Relaxed structures from a DFT study of a free-standing (112) film of 8 cation layers cut from tetragonal (P42/nmc) HfO2; indexed on a 3.6 × 3.6 × 5.2 Å cell, with 3 × (O added as a peroxide) on each face per 36 Å² cell

They can include metastable forms, forms that only their symmetry keeps from distorting, and reference structures, such as a clean host or a free molecule. Many lattices were held, and may come from another functional. Learned potentials proposed many of the starting structures, and made any amorphous part.

A film (16 Hf and 38 O atoms), relaxed in r2SCAN+rVV10:
54
Lattice="5.0421 0 0 0 7.2123 0 0 0 30.2" pbc="T T F"
O 2.269 2.834 7.01
O 2.161 5.894 7.844
O 1.672 1.995 8.09
O 4.619 4.987 8.409
O 4.644 6.468 8.407
Hf 2.739 3.792 8.702
Hf 2.87 0.459 8.898
O 4.017 2.186 9.043
O 2.116 5.743 9.322
O 1.446 3.617 10.335
Hf 0.157 5.714 10.329
O 1.482 0.711 10.484
O 3.96 0.134 10.701
Hf 0.022 2.181 10.781
O 3.957 4.162 10.828
O 1.239 5.681 12.046
O 3.682 2.075 12.281
Hf 2.498 0.368 12.406
Hf 2.54 4.035 12.358
O 1.187 2.403 12.59
O 3.576 5.905 12.809
O 1.075 0.279 13.912
O 3.749 3.822 14.069
Hf 4.991 5.844 14.241
Hf 5.008 2.189 14.262
O 1.238 4.246 14.32
O 3.644 0.64 14.403
O 1.284 2.076 15.882
Hf 2.542 4.101 15.876
O 3.862 5.667 15.957
Hf 2.624 0.503 16.163
O 3.827 2.526 16.215
O 1.348 6.094 16.167
O 4.189 0.448 17.426
O 1.509 3.976 17.648
Hf 0.106 2.301 17.837
Hf 0.124 5.939 17.872
O 1.523 0.652 18.142
O 4.13 4.179 18.111
O 3.815 2.063 19.484
Hf 2.625 4.178 19.457
O 3.716 6.197 19.527
O 1.182 5.672 19.751
O 1.261 2.658 19.895
Hf 2.463 0.551 19.982
O 0.622 0.488 21.152
O 3.629 4.12 21.188
Hf 4.882 2.485 21.367
Hf 4.857 5.77 21.445
O 3.124 1.296 21.834
O 3.136 7.04 21.932
O 0.97 4.141 22.128
O 0.614 0.993 22.552
O 0.213 4.875 23.19

A film (16 Hf and 38 O atoms), relaxed in r2SCAN+rVV10:
54
Lattice="5.0421 0 0 0 7.2123 0 0 0 30.2" pbc="T T F"
O 2.768 6.474 7.016
O 2.866 2.313 7.85
O 3.359 5.635 8.099
O 0.405 1.404 8.406
O 0.381 2.884 8.412
Hf 2.29 0.217 8.709
Hf 2.155 4.095 8.893
O 1.007 5.82 9.029
O 2.91 2.167 9.328
O 3.586 0.05 10.349
Hf 4.875 2.127 10.332
O 3.536 4.349 10.475
O 1.054 3.781 10.693
O 1.077 0.577 10.811
Hf 5.008 5.819 10.769
O 3.81 2.114 12.068
O 1.365 5.727 12.258
Hf 2.484 0.449 12.374
Hf 2.514 3.997 12.383
O 3.847 5.994 12.587
O 1.44 2.31 12.757
O 3.811 3.872 14.006
O 1.237 0.258 14.057
Hf 0.019 2.249 14.197
O 3.743 0.663 14.314
O 1.291 4.241 14.341
Hf 0.019 5.842 14.253
Hf 2.494 0.513 15.947
O 1.223 2.116 15.86
O 3.812 5.694 15.885
Hf 2.494 4.107 16.003
O 1.276 6.098 16.144
O 3.745 2.485 16.194
O 1.073 4.046 17.444
O 3.708 0.362 17.613
Hf 5.042 2.36 17.817
Hf 0.029 5.908 17.826
O 1.148 0.629 17.942
O 3.745 4.243 18.133
Hf 2.547 0.538 19.43
O 1.435 5.781 19.39
O 1.459 2.576 19.508
O 4.019 2.008 19.724
Hf 2.68 4.23 19.869
O 3.968 6.307 19.851
O 4.645 4.19 20.872
O 1.506 0.537 21.171
Hf 0.357 2.262 21.307
Hf 0.224 6.14 21.49
O 2.132 3.473 21.789
O 2.108 4.953 21.795
O 4.196 0.721 22.101
O 4.689 4.043 22.35
O 4.789 7.096 23.184

A film (16 Hf and 38 O atoms), relaxed in r2SCAN+rVV10:
54
Lattice="5.0421 0 0 0 7.2123 0 0 0 30.9" pbc="T T F"
O 2.609 1.726 7.019
O 1.661 5.116 7.251
O 1.36 1.681 7.842
O 4.206 6.171 8.081
Hf 2.383 3.509 8.289
O 4.136 4.757 8.467
O 1.699 5.707 8.613
Hf 2.772 0.35 8.742
O 3.671 2.147 9.261
O 1.176 3.514 9.852
Hf 0.164 5.526 10.127
O 1.313 0.533 10.321
O 3.799 7.022 10.523
Hf 5.004 2.13 10.749
O 4.113 4.083 11.168
O 1.518 5.498 11.657
Hf 2.424 0.191 12.151
O 3.834 1.742 12.413
O 1.338 2.429 12.393
Hf 2.678 4.061 12.589
O 3.533 5.976 13.12
O 1.049 0.171 13.637
Hf 0.15 2.12 14.106
O 3.797 3.669 14.326
O 1.278 4.382 14.291
Hf 4.945 5.939 14.562
O 4.048 0.676 15.025
O 1.497 2.112 15.596
Hf 2.426 4.05 16.026
O 1.299 6.286 16.243
O 3.827 5.577 16.286
Hf 2.656 0.654 16.472
O 3.565 2.597 16.962
O 1.07 4.049 17.519
Hf 0.158 5.982 17.996
O 3.769 0.296 18.177
O 1.23 0.928 18.156
Hf 4.984 2.591 18.415
O 4.045 4.492 18.887
O 1.458 5.958 19.575
Hf 2.475 0.719 19.869
O 1.449 2.818 19.968
O 3.992 2.139 20.249
Hf 2.685 4.539 20.392
O 3.709 6.558 20.713
O 4.607 4.402 21.425
O 1.339 0.682 21.562
Hf 0.312 2.483 21.82
Hf 0.054 6.379 22.172
O 2.033 3.728 22.27
O 1.961 5.204 22.278
O 4.233 1.087 22.882
O 4.605 4.259 22.909
O 4.718 0.102 23.881
